Relaxed surfaces of SeZr4N4Br2 (R-3m)

Miller indices refer to the conventional cell with roughly a = 3.6 Å, c = 49.4 Å. A slab's termination, or an adsorbate's site, needn't be the most stable one. Unless it was free, the lattice is the bulk crystal's, which may come from another functional.

A (0001) slab (2 Br, 4 N, 1 Se and 4 Zr atoms), relaxed in r2SCAN+D4:
11
Lattice="3.6422 0 0 -1.8211 3.1542 0 0 0 28.1873" pbc="T T F"
Br 0 0 7.498
Zr 0 2.103 9.477
N 1.821 1.051 9.911
N 0 2.103 11.642
Zr 1.821 1.051 12.074
Se 0 0 14.094
Zr 0 2.103 16.114
N 1.821 1.051 16.545
N 0 2.103 18.277
Zr 1.821 1.051 18.711
Br 0 0 20.689
